Relaxed surfaces of Fe5Pt3 (Cmmm)

Miller indices refer to the conventional cell with roughly a = 7.6 Å, b = 7.6 Å, c = 3.8 Å. A slab's termination, or an adsorbate's site, needn't be the most stable one. Unless it was free, the lattice is the bulk crystal's, which may come from another functional.

A (111) slab (15 Fe and 9 Pt atoms, net moment 48.3 μB), relaxed in RPBE with the first 14 atoms held:
24
Lattice="5.3779 0 0 -0.0626 6.6213 0 0 0 22.8675" pbc="T T F"
Fe 5.305 0.071 6.009
Fe 2.516 0.028 6.099
Pt 1.305 2.223 6.7
Fe 4.047 2.267 6.672
Pt 2.795 4.407 7.323
Fe 0.08 4.512 7.365
Pt 4.117 0.064 8.224
Fe 1.398 0.005 8.262
Fe 0 2.254 8.997
Fe 2.689 2.254 8.997
Pt 1.269 4.424 9.817
Fe 3.984 4.5 9.762
Fe 0.031 0.07 10.566
Pt 2.72 0.07 10.566
Pt 4.1 2.333 11.298
Fe 1.403 2.269 11.354
Fe 0.03 4.539 12.078
Fe 2.685 4.506 12.116
Pt 1.252 0.128 12.995
Fe 3.982 0.134 12.971
Fe 0.045 2.365 13.574
Pt 2.686 2.37 13.709
Fe 1.495 4.592 14.298
Pt 4.201 4.581 14.325

A (111) slab with H added as an adsorbate (15 Fe, 1 H and 9 Pt atoms, net moment 48.5 μB), relaxed in RPBE with the first 14 atoms held:
25
Lattice="5.3779 0 0 -0.0626 6.6213 0 0 0 22.8675" pbc="T T F"
Pt 4.202 4.583 6.038
Fe 1.497 4.591 6.065
Pt 2.687 2.369 6.651
Fe 0.046 2.363 6.779
Pt 1.253 0.126 7.367
Fe 3.982 0.135 7.395
Fe 2.684 4.505 8.249
Fe 0.032 4.542 8.286
Fe 1.394 2.262 8.997
Pt 4.109 2.338 9.052
Fe 0.031 0.07 9.801
Pt 2.72 0.07 9.801
Pt 1.269 4.424 10.55
Fe 3.984 4.5 10.605
Fe 2.654 2.252 11.354
Fe 5.321 2.305 11.39
Fe 1.378 0.02 12.097
Pt 4.099 0.078 12.169
Pt 2.808 4.398 13.022
Fe 0.079 4.533 13.014
Pt 1.292 2.231 13.641
Fe 4.022 2.244 13.703
Fe 2.412 6.612 14.312
Fe 5.306 0.076 14.411
H 1.168 6.449 15.503

A (111) slab with H added as an adsorbate (15 Fe, 1 H and 9 Pt atoms, net moment 48.2 μB), relaxed in RPBE with the first 14 atoms held:
25
Lattice="5.3779 0 0 -0.0626 6.6213 0 0 0 22.8675" pbc="T T F"
Pt 4.202 4.583 6.038
Fe 1.497 4.591 6.065
Pt 2.687 2.369 6.651
Fe 0.046 2.363 6.779
Pt 1.253 0.126 7.367
Fe 3.982 0.135 7.395
Fe 2.684 4.505 8.249
Fe 0.032 4.542 8.286
Fe 1.394 2.262 8.997
Pt 4.109 2.338 9.052
Fe 0.031 0.07 9.801
Pt 2.72 0.07 9.801
Pt 1.269 4.424 10.55
Fe 3.984 4.5 10.605
Fe 2.682 2.257 11.371
Fe 5.332 2.317 11.409
Fe 1.407 0.014 12.123
Pt 4.137 0.077 12.118
Pt 2.813 4.433 13.04
Fe 0.098 4.549 13.036
Pt 1.311 2.27 13.647
Fe 4.019 2.282 13.748
Fe 2.552 0.048 14.277
Fe 5.357 0.149 14.334
H 3.927 0.98 15.071

A (111) slab (15 Fe and 9 Pt atoms, net moment 48.6 μB), relaxed in RPBE with the first 14 atoms held:
24
Lattice="5.3779 0 0 -0.0626 6.6213 0 0 0 22.8675" pbc="T T F"
Pt 4.202 4.583 6.038
Fe 1.497 4.591 6.065
Pt 2.687 2.369 6.651
Fe 0.046 2.363 6.779
Pt 1.253 0.126 7.367
Fe 3.982 0.135 7.395
Fe 2.684 4.505 8.249
Fe 0.032 4.542 8.286
Fe 1.394 2.262 8.997
Pt 4.109 2.338 9.052
Fe 0.031 0.07 9.801
Pt 2.72 0.07 9.801
Pt 1.269 4.424 10.55
Fe 3.984 4.5 10.605
Fe 2.66 2.257 11.362
Fe 5.332 2.314 11.395
Fe 1.383 0.025 12.093
Pt 4.11 0.08 12.143
Pt 2.806 4.409 13.038
Fe 0.092 4.537 13.023
Pt 1.302 2.233 13.672
Fe 4.036 2.271 13.707
Fe 2.492 0.017 14.262
Fe 5.303 0.085 14.362
